Relaxed structures from a DFT study of Mn at the coherent interface of Cu(111) with two sheets of h-BN

They can include metastable forms and reference structures, such as a clean host or a free molecule. Learned potentials proposed many of the starting structures, and made any amorphous part.

A slab (B24Cu83MnN24, net moment 4.4 μB), relaxed in r2SCAN+rVV10 with the first 36 atoms held:
132
Lattice="7.5523 4.3603 0 -7.5523 4.3603 0 0 0 31.69" pbc="T T F"
B -1.234 2.165 9.799
B 1.283 2.165 9.799
N -2.493 2.891 9.792
N 0.024 2.891 9.792
N 2.542 2.891 9.792
B -5.011 4.345 9.799
B -2.493 4.345 9.799
B 0.024 4.345 9.799
B 2.542 4.345 9.799
B 5.059 4.345 9.799
N -6.269 5.071 9.792
N -3.752 5.072 9.792
N -1.234 5.072 9.792
N 1.283 5.072 9.792
N 3.801 5.072 9.792
N 6.318 5.072 9.792
B -3.752 6.525 9.799
B -1.234 6.525 9.799
B 1.283 6.525 9.799
B 3.801 6.525 9.799
N -2.493 7.251 9.792
N 0.024 7.252 9.792
N 2.542 7.252 9.792
B 0.024 8.705 9.799
Cu -2.493 2.891 12.914
Cu 0.024 2.891 12.914
Cu 2.542 2.891 12.914
Cu -6.269 5.071 12.914
Cu -3.752 5.072 12.914
Cu -1.234 5.072 12.914
Cu 1.283 5.072 12.914
Cu 3.801 5.072 12.914
Cu 6.318 5.072 12.914
Cu -2.493 7.251 12.914
Cu 0.024 7.252 12.914
Cu 2.542 7.252 12.914
B -1.236 0.713 6.489
N -3.754 2.166 6.487
N -1.236 2.167 6.487
N 1.281 2.166 6.487
B -5.012 2.893 6.489
B -2.495 2.893 6.489
B 0.023 2.893 6.489
B 2.54 2.893 6.489
N -7.53 4.347 6.487
N -5.012 4.347 6.487
N -2.495 4.347 6.487
N 0.022 4.347 6.487
N 2.54 4.347 6.487
N 5.057 4.347 6.487
B -6.271 5.073 6.489
B -3.754 5.073 6.489
B -1.236 5.073 6.489
B 1.281 5.073 6.489
B 3.799 5.073 6.489
N -3.754 6.527 6.487
N -1.236 6.527 6.487
N 1.281 6.527 6.487
B -2.495 7.254 6.489
B 0.023 7.254 6.489
Cu -1.234 2.164 14.949
Cu 1.283 2.165 14.948
Cu -5.011 4.345 14.949
Cu -2.493 4.344 14.948
Cu 0.024 4.345 14.948
Cu 2.541 4.345 14.948
Cu 5.058 4.344 14.948
Cu -3.753 6.525 14.949
Cu -1.235 6.525 14.948
Cu 1.283 6.526 14.948
Cu 3.801 6.525 14.948
Cu 0.024 8.705 14.949
Cu -2.488 1.44 16.999
Cu 0.029 1.44 17
Cu -6.265 3.621 17
Cu -3.747 3.621 16.999
Cu -1.229 3.62 16.999
Cu 1.287 3.621 16.999
Cu 3.804 3.62 16.999
Cu -5.007 5.801 17
Cu -2.49 5.8 16.999
Cu 0.028 5.802 16.999
Cu 2.546 5.802 16.998
Cu -1.23 7.981 16.999
Cu -1.23 0.713 19.057
Cu -5.008 2.894 19.057
Cu -2.49 2.893 19.054
Cu 0.028 2.893 19.057
Cu 2.544 2.892 19.057
Cu -6.266 5.073 19.061
Cu -3.75 5.073 19.057
Cu -1.231 5.073 19.054
Cu 1.286 5.074 19.054
Cu 3.803 5.073 19.054
Cu -2.491 7.253 19.054
Cu 0.028 7.255 19.057
Cu -3.751 2.167 21.11
Cu -1.232 2.166 21.114
Cu 1.285 2.165 21.12
Cu -7.525 4.347 21.12
Cu -5.01 4.347 21.12
Cu -2.492 4.347 21.11
Cu 0.027 4.345 21.11
Cu 2.544 4.345 21.11
Cu 5.063 4.347 21.11
Cu -3.75 6.526 21.113
Cu -1.231 6.527 21.11
Cu 1.285 6.527 21.114
Cu -2.49 1.446 23.159
Cu 0.035 1.439 23.184
Cu -6.263 3.627 23.184
Cu -3.748 3.624 23.164
Cu -1.233 3.623 23.159
Cu 1.29 3.619 23.164
Cu 3.812 3.623 23.159
Cu -5.008 5.8 23.183
Cu -2.483 5.806 23.159
Cu 0.032 5.797 23.159
Cu 2.546 5.798 23.159
Cu -1.225 7.984 23.164
Cu -2.485 2.895 25.207
Cu 0.015 2.926 25.206
Cu 2.563 2.925 25.205
Cu -3.712 5.074 25.205
Cu -1.228 5.075 25.204
Cu 1.289 5.077 25.207
Cu 3.807 5.075 25.204
Cu 6.29 5.074 25.205
Cu 0.012 7.227 25.205
Cu 2.567 7.227 25.206
Cu -2.488 7.255 25.206
Mn -6.263 5.075 25.449

A slab (B24Cu84MnN24, net moment 5 μB), relaxed in r2SCAN+rVV10 with the first 36 atoms held:
133
Lattice="7.5523 4.3603 0 -7.5523 4.3603 0 0 0 31.69" pbc="T T F"
B -1.234 2.165 9.799
B 1.283 2.165 9.799
N -2.493 2.891 9.792
N 0.024 2.891 9.792
N 2.542 2.891 9.792
B -5.011 4.345 9.799
B -2.493 4.345 9.799
B 0.024 4.345 9.799
B 2.542 4.345 9.799
B 5.059 4.345 9.799
N -6.269 5.071 9.792
N -3.752 5.072 9.792
N -1.234 5.072 9.792
N 1.283 5.072 9.792
N 3.801 5.072 9.792
N 6.318 5.072 9.792
B -3.752 6.525 9.799
B -1.234 6.525 9.799
B 1.283 6.525 9.799
B 3.801 6.525 9.799
N -2.493 7.251 9.792
N 0.024 7.252 9.792
N 2.542 7.252 9.792
B 0.024 8.705 9.799
Cu -2.493 2.891 12.914
Cu 0.024 2.891 12.914
Cu 2.542 2.891 12.914
Cu -6.269 5.071 12.914
Cu -3.752 5.072 12.914
Cu -1.234 5.072 12.914
Cu 1.283 5.072 12.914
Cu 3.801 5.072 12.914
Cu 6.318 5.072 12.914
Cu -2.493 7.251 12.914
Cu 0.024 7.252 12.914
Cu 2.542 7.252 12.914
Mn -4.91 4.488 3.054
B -1.235 0.713 6.5
N -3.752 2.166 6.504
N -1.235 2.167 6.498
N 1.283 2.166 6.505
B -2.493 2.893 6.503
B 0.024 2.893 6.5
B 2.542 2.893 6.504
N -7.528 4.347 6.504
N -5.01 4.347 6.525
N -2.493 4.347 6.506
N 0.024 4.347 6.496
N 2.542 4.346 6.498
N 5.059 4.347 6.496
B -6.271 5.074 6.515
B -3.75 5.074 6.516
B -1.234 5.074 6.5
B 1.283 5.073 6.5
B 3.801 5.073 6.5
N -3.751 6.527 6.506
N -1.234 6.527 6.498
N 1.283 6.527 6.504
B -2.492 7.254 6.5
B 0.024 7.253 6.503
B 2.542 7.252 6.514
Cu -1.234 2.165 14.948
Cu 1.283 2.165 14.948
Cu -5.011 4.345 14.948
Cu -2.493 4.345 14.948
Cu 0.024 4.345 14.948
Cu 2.542 4.345 14.948
Cu 5.059 4.345 14.948
Cu -3.752 6.525 14.948
Cu -1.234 6.525 14.948
Cu 1.283 6.525 14.948
Cu 3.8 6.525 14.948
Cu 0.024 8.705 14.948
Cu -2.488 1.441 16.999
Cu 0.03 1.441 16.999
Cu -6.264 3.621 16.999
Cu -3.746 3.621 16.999
Cu -1.229 3.621 16.999
Cu 1.288 3.621 16.999
Cu 3.806 3.621 16.999
Cu -5.005 5.801 16.999
Cu -2.488 5.801 16.999
Cu 0.03 5.801 16.999
Cu 2.547 5.801 16.999
Cu -1.229 7.982 16.999
Cu -1.231 0.713 19.056
Cu -5.007 2.894 19.056
Cu -2.489 2.894 19.056
Cu 0.028 2.894 19.056
Cu 2.545 2.894 19.056
Cu -6.266 5.074 19.056
Cu -3.748 5.074 19.056
Cu -1.231 5.074 19.056
Cu 1.287 5.074 19.056
Cu 3.804 5.074 19.056
Cu -2.489 7.254 19.056
Cu 0.028 7.254 19.056
Cu -3.748 2.167 21.113
Cu -1.231 2.167 21.113
Cu 1.287 2.167 21.113
Cu -7.524 4.347 21.113
Cu -5.007 4.347 21.113
Cu -2.489 4.347 21.113
Cu 0.028 4.347 21.113
Cu 2.546 4.347 21.113
Cu 5.063 4.347 21.113
Cu -3.748 6.527 21.113
Cu -1.231 6.527 21.113
Cu 1.287 6.527 21.113
Cu -2.484 1.443 23.164
Cu 0.033 1.443 23.164
Cu -6.26 3.623 23.164
Cu -3.743 3.623 23.164
Cu -1.225 3.623 23.164
Cu 1.292 3.623 23.164
Cu 3.809 3.623 23.164
Cu -5.001 5.804 23.164
Cu -2.484 5.804 23.164
Cu 0.033 5.804 23.164
Cu 2.551 5.804 23.164
Cu -1.225 7.984 23.164
Cu -1.226 0.716 25.203
Cu -5.002 2.896 25.203
Cu -2.485 2.896 25.203
Cu 0.033 2.896 25.203
Cu 2.55 2.896 25.203
Cu -6.261 5.076 25.203
Cu -3.744 5.076 25.203
Cu -1.226 5.076 25.203
Cu 1.291 5.076 25.203
Cu 3.809 5.076 25.203
Cu -2.485 7.257 25.203
Cu 0.033 7.257 25.203

A slab (B24Cu84MnN24, net moment 5 μB), relaxed in r2SCAN+rVV10 with the first 36 atoms held:
133
Lattice="7.5523 4.3603 0 -7.5523 4.3603 0 0 0 31.69" pbc="T T F"
B -1.234 2.165 9.799
B 1.283 2.165 9.799
N -2.493 2.891 9.792
N 0.024 2.891 9.792
N 2.542 2.891 9.792
B -5.011 4.345 9.799
B -2.493 4.345 9.799
B 0.024 4.345 9.799
B 2.542 4.345 9.799
B 5.059 4.345 9.799
N -6.269 5.071 9.792
N -3.752 5.072 9.792
N -1.234 5.072 9.792
N 1.283 5.072 9.792
N 3.801 5.072 9.792
N 6.318 5.072 9.792
B -3.752 6.525 9.799
B -1.234 6.525 9.799
B 1.283 6.525 9.799
B 3.801 6.525 9.799
N -2.493 7.251 9.792
N 0.024 7.252 9.792
N 2.542 7.252 9.792
B 0.024 8.705 9.799
Cu -2.493 2.891 12.914
Cu 0.024 2.891 12.914
Cu 2.542 2.891 12.914
Cu -6.269 5.071 12.914
Cu -3.752 5.072 12.914
Cu -1.234 5.072 12.914
Cu 1.283 5.072 12.914
Cu 3.801 5.072 12.914
Cu 6.318 5.072 12.914
Cu -2.493 7.251 12.914
Cu 0.024 7.252 12.914
Cu 2.542 7.252 12.914
Mn -1.102 2.269 3.061
N -1.235 2.165 6.525
N 1.283 2.165 6.506
B -2.495 2.893 6.515
B 0.025 2.893 6.517
B 2.542 2.892 6.501
N -5.011 4.345 6.498
N -2.494 4.345 6.505
N 0.024 4.345 6.507
N 2.542 4.345 6.498
N 5.059 4.345 6.504
B -6.27 5.072 6.504
B -3.753 5.072 6.5
B -1.235 5.072 6.504
B 1.283 5.072 6.501
B 3.8 5.072 6.503
B 6.317 5.07 6.515
N -3.752 6.525 6.497
N -1.235 6.525 6.498
N 1.283 6.525 6.497
N 3.8 6.525 6.504
B -2.494 7.251 6.5
B 0.024 7.251 6.5
B 2.541 7.252 6.5
N 0.024 8.705 6.505
Cu -1.234 2.165 14.948
Cu 1.283 2.165 14.948
Cu -5.011 4.345 14.948
Cu -2.493 4.345 14.948
Cu 0.024 4.345 14.948
Cu 2.542 4.345 14.948
Cu 5.059 4.345 14.948
Cu -3.752 6.525 14.948
Cu -1.234 6.525 14.948
Cu 1.283 6.525 14.948
Cu 3.8 6.525 14.948
Cu 0.024 8.705 14.948
Cu -2.488 1.441 16.999
Cu 0.03 1.441 16.999
Cu -6.264 3.621 16.999
Cu -3.746 3.621 16.999
Cu -1.229 3.621 16.999
Cu 1.288 3.621 16.999
Cu 3.806 3.621 16.999
Cu -5.005 5.802 16.999
Cu -2.488 5.802 16.999
Cu 0.03 5.802 16.999
Cu 2.547 5.802 16.999
Cu -1.229 7.982 16.999
Cu -1.231 0.714 19.056
Cu -5.007 2.894 19.056
Cu -2.49 2.894 19.056
Cu 0.028 2.894 19.056
Cu 2.545 2.894 19.056
Cu -6.266 5.074 19.056
Cu -3.748 5.074 19.056
Cu -1.231 5.074 19.056
Cu 1.287 5.074 19.056
Cu 3.804 5.074 19.056
Cu -2.49 7.254 19.056
Cu 0.028 7.254 19.056
Cu -3.748 2.167 21.113
Cu -1.231 2.167 21.113
Cu 1.287 2.167 21.113
Cu -7.524 4.347 21.113
Cu -5.007 4.347 21.113
Cu -2.489 4.347 21.113
Cu 0.028 4.347 21.113
Cu 2.545 4.347 21.113
Cu 5.063 4.347 21.113
Cu -3.748 6.527 21.113
Cu -1.231 6.527 21.113
Cu 1.287 6.527 21.113
Cu -2.484 1.443 23.164
Cu 0.033 1.443 23.164
Cu -6.26 3.623 23.164
Cu -3.743 3.624 23.164
Cu -1.226 3.624 23.164
Cu 1.292 3.624 23.164
Cu 3.809 3.624 23.164
Cu -5.002 5.804 23.164
Cu -2.484 5.804 23.164
Cu 0.033 5.804 23.164
Cu 2.551 5.804 23.164
Cu -1.226 7.984 23.164
Cu -1.226 0.716 25.203
Cu -5.002 2.896 25.203
Cu -2.485 2.896 25.203
Cu 0.032 2.896 25.203
Cu 2.55 2.896 25.203
Cu -6.261 5.077 25.203
Cu -3.744 5.077 25.203
Cu -1.226 5.077 25.203
Cu 1.291 5.077 25.203
Cu 3.809 5.077 25.203
Cu -2.485 7.257 25.203
Cu 0.033 7.257 25.203

A slab (B24Cu84MnN24, net moment 5 μB), relaxed in r2SCAN+rVV10 with the first 36 atoms held:
133
Lattice="7.5523 4.3603 0 -7.5523 4.3603 0 0 0 31.69" pbc="T T F"
B -1.234 2.165 9.799
B 1.283 2.165 9.799
N -2.493 2.891 9.792
N 0.024 2.891 9.792
N 2.542 2.891 9.792
B -5.011 4.345 9.799
B -2.493 4.345 9.799
B 0.024 4.345 9.799
B 2.542 4.345 9.799
B 5.059 4.345 9.799
N -6.269 5.071 9.792
N -3.752 5.072 9.792
N -1.234 5.072 9.792
N 1.283 5.072 9.792
N 3.801 5.072 9.792
N 6.318 5.072 9.792
B -3.752 6.525 9.799
B -1.234 6.525 9.799
B 1.283 6.525 9.799
B 3.801 6.525 9.799
N -2.493 7.251 9.792
N 0.024 7.252 9.792
N 2.542 7.252 9.792
B 0.024 8.705 9.799
Cu -2.493 2.891 12.914
Cu 0.024 2.891 12.914
Cu 2.542 2.891 12.914
Cu -6.269 5.071 12.914
Cu -3.752 5.072 12.914
Cu -1.234 5.072 12.914
Cu 1.283 5.072 12.914
Cu 3.801 5.072 12.914
Cu 6.318 5.072 12.914
Cu -2.493 7.251 12.914
Cu 0.024 7.252 12.914
Cu 2.542 7.252 12.914
Mn 0.078 0.1 3.061
N -1.236 2.165 6.502
N 1.282 2.165 6.503
B -2.495 2.892 6.497
B 0.023 2.892 6.501
B 2.541 2.892 6.498
N -5.012 4.346 6.503
N -2.494 4.346 6.494
N 0.023 4.345 6.495
N 2.541 4.346 6.494
N 5.058 4.346 6.502
B -6.269 5.073 6.513
B -3.752 5.073 6.497
B -1.235 5.072 6.497
B 1.282 5.072 6.497
B 3.799 5.073 6.497
B 6.315 5.073 6.513
N -3.753 6.526 6.495
N -1.235 6.526 6.501
N 1.282 6.526 6.501
N 3.799 6.526 6.495
B -2.494 7.252 6.5
B 0.023 7.251 6.512
B 2.541 7.252 6.501
N 0.023 8.706 6.522
Cu -1.234 2.165 14.948
Cu 1.283 2.165 14.948
Cu -5.01 4.345 14.948
Cu -2.493 4.345 14.948
Cu 0.025 4.345 14.948
Cu 2.542 4.345 14.948
Cu 5.059 4.345 14.948
Cu -3.752 6.525 14.948
Cu -1.234 6.525 14.948
Cu 1.283 6.525 14.948
Cu 3.801 6.525 14.948
Cu 0.024 8.705 14.948
Cu -2.487 1.441 16.999
Cu 0.03 1.441 16.999
Cu -6.264 3.621 16.999
Cu -3.746 3.621 16.999
Cu -1.229 3.621 16.999
Cu 1.289 3.621 16.999
Cu 3.806 3.621 16.999
Cu -5.005 5.802 16.999
Cu -2.487 5.802 16.999
Cu 0.03 5.802 16.999
Cu 2.547 5.802 16.999
Cu -1.229 7.982 16.999
Cu -1.23 0.714 19.056
Cu -5.006 2.894 19.056
Cu -2.489 2.894 19.056
Cu 0.029 2.894 19.056
Cu 2.546 2.894 19.056
Cu -6.265 5.074 19.056
Cu -3.748 5.074 19.056
Cu -1.23 5.074 19.056
Cu 1.287 5.074 19.056
Cu 3.805 5.074 19.056
Cu -2.489 7.254 19.056
Cu 0.028 7.254 19.056
Cu -3.747 2.167 21.113
Cu -1.23 2.167 21.113
Cu 1.287 2.167 21.113
Cu -7.524 4.347 21.113
Cu -5.006 4.347 21.113
Cu -2.489 4.347 21.113
Cu 0.029 4.347 21.113
Cu 2.546 4.347 21.113
Cu 5.064 4.347 21.113
Cu -3.747 6.527 21.113
Cu -1.23 6.527 21.113
Cu 1.287 6.527 21.113
Cu -2.483 1.443 23.164
Cu 0.034 1.443 23.164
Cu -6.26 3.623 23.164
Cu -3.742 3.624 23.164
Cu -1.225 3.624 23.164
Cu 1.293 3.624 23.164
Cu 3.81 3.624 23.164
Cu -5.001 5.804 23.164
Cu -2.483 5.804 23.164
Cu 0.034 5.804 23.164
Cu 2.551 5.804 23.164
Cu -1.225 7.984 23.164
Cu -1.225 0.716 25.203
Cu -5.002 2.896 25.203
Cu -2.484 2.896 25.203
Cu 0.033 2.896 25.203
Cu 2.551 2.896 25.203
Cu -6.26 5.077 25.203
Cu -3.743 5.077 25.203
Cu -1.225 5.077 25.203
Cu 1.292 5.077 25.203
Cu 3.809 5.077 25.203
Cu -2.484 7.257 25.203
Cu 0.033 7.257 25.203

A slab (B24Cu84MnN24, net moment 5 μB), relaxed in r2SCAN+rVV10 with the first 36 atoms held:
133
Lattice="7.5523 4.3603 0 -7.5523 4.3603 0 0 0 31.69" pbc="T T F"
B -1.234 2.165 9.799
B 1.283 2.165 9.799
N -2.493 2.891 9.792
N 0.024 2.891 9.792
N 2.542 2.891 9.792
B -5.011 4.345 9.799
B -2.493 4.345 9.799
B 0.024 4.345 9.799
B 2.542 4.345 9.799
B 5.059 4.345 9.799
N -6.269 5.071 9.792
N -3.752 5.072 9.792
N -1.234 5.072 9.792
N 1.283 5.072 9.792
N 3.801 5.072 9.792
N 6.318 5.072 9.792
B -3.752 6.525 9.799
B -1.234 6.525 9.799
B 1.283 6.525 9.799
B 3.801 6.525 9.799
N -2.493 7.251 9.792
N 0.024 7.252 9.792
N 2.542 7.252 9.792
B 0.024 8.705 9.799
Cu -2.493 2.891 12.914
Cu 0.024 2.891 12.914
Cu 2.542 2.891 12.914
Cu -6.269 5.071 12.914
Cu -3.752 5.072 12.914
Cu -1.234 5.072 12.914
Cu 1.283 5.072 12.914
Cu 3.801 5.072 12.914
Cu 6.318 5.072 12.914
Cu -2.493 7.251 12.914
Cu 0.024 7.252 12.914
Cu 2.542 7.252 12.914
Mn -0.247 0.165 3.056
N -1.235 2.165 6.507
N 1.283 2.165 6.504
B -2.494 2.892 6.5
B 0.024 2.892 6.503
B 2.542 2.892 6.499
N -5.011 4.345 6.503
N -2.494 4.345 6.496
N 0.024 4.345 6.497
N 2.541 4.345 6.496
N 5.059 4.345 6.507
B -6.268 5.072 6.514
B -3.752 5.072 6.499
B -1.235 5.071 6.499
B 1.282 5.071 6.499
B 3.799 5.072 6.5
B 6.316 5.072 6.517
N -3.752 6.525 6.497
N -1.235 6.525 6.503
N 1.282 6.525 6.503
N 3.8 6.525 6.498
B -2.494 7.252 6.503
B 0.024 7.25 6.514
B 2.541 7.252 6.502
N 0.024 8.705 6.525
Cu -1.234 2.165 14.948
Cu 1.283 2.165 14.948
Cu -5.011 4.345 14.948
Cu -2.493 4.345 14.948
Cu 0.024 4.345 14.948
Cu 2.542 4.345 14.948
Cu 5.059 4.345 14.948
Cu -3.752 6.525 14.948
Cu -1.234 6.525 14.948
Cu 1.283 6.525 14.948
Cu 3.8 6.525 14.948
Cu 0.024 8.705 14.948
Cu -2.488 1.441 16.999
Cu 0.03 1.441 16.999
Cu -6.264 3.621 16.999
Cu -3.746 3.621 16.999
Cu -1.229 3.621 16.999
Cu 1.288 3.621 16.999
Cu 3.806 3.621 16.999
Cu -5.005 5.802 16.999
Cu -2.488 5.802 16.999
Cu 0.03 5.802 16.999
Cu 2.547 5.802 16.999
Cu -1.229 7.982 16.999
Cu -1.231 0.714 19.056
Cu -5.007 2.894 19.056
Cu -2.49 2.894 19.056
Cu 0.028 2.894 19.056
Cu 2.545 2.894 19.056
Cu -6.266 5.074 19.056
Cu -3.748 5.074 19.056
Cu -1.231 5.074 19.056
Cu 1.287 5.074 19.056
Cu 3.804 5.074 19.056
Cu -2.49 7.254 19.056
Cu 0.028 7.254 19.056
Cu -3.748 2.167 21.113
Cu -1.231 2.167 21.113
Cu 1.287 2.167 21.113
Cu -7.524 4.347 21.113
Cu -5.007 4.347 21.113
Cu -2.489 4.347 21.113
Cu 0.028 4.347 21.113
Cu 2.545 4.347 21.113
Cu 5.063 4.347 21.113
Cu -3.748 6.527 21.113
Cu -1.231 6.527 21.113
Cu 1.287 6.527 21.113
Cu -2.484 1.443 23.164
Cu 0.033 1.443 23.164
Cu -6.26 3.623 23.164
Cu -3.743 3.624 23.164
Cu -1.225 3.623 23.164
Cu 1.292 3.623 23.164
Cu 3.809 3.623 23.164
Cu -5.002 5.804 23.164
Cu -2.484 5.804 23.164
Cu 0.033 5.804 23.164
Cu 2.551 5.804 23.164
Cu -1.226 7.984 23.164
Cu -1.226 0.716 25.203
Cu -5.002 2.896 25.203
Cu -2.485 2.896 25.203
Cu 0.033 2.896 25.203
Cu 2.55 2.896 25.203
Cu -6.261 5.077 25.203
Cu -3.744 5.077 25.203
Cu -1.226 5.077 25.203
Cu 1.291 5.077 25.203
Cu 3.809 5.076 25.203
Cu -2.485 7.257 25.203
Cu 0.033 7.257 25.203
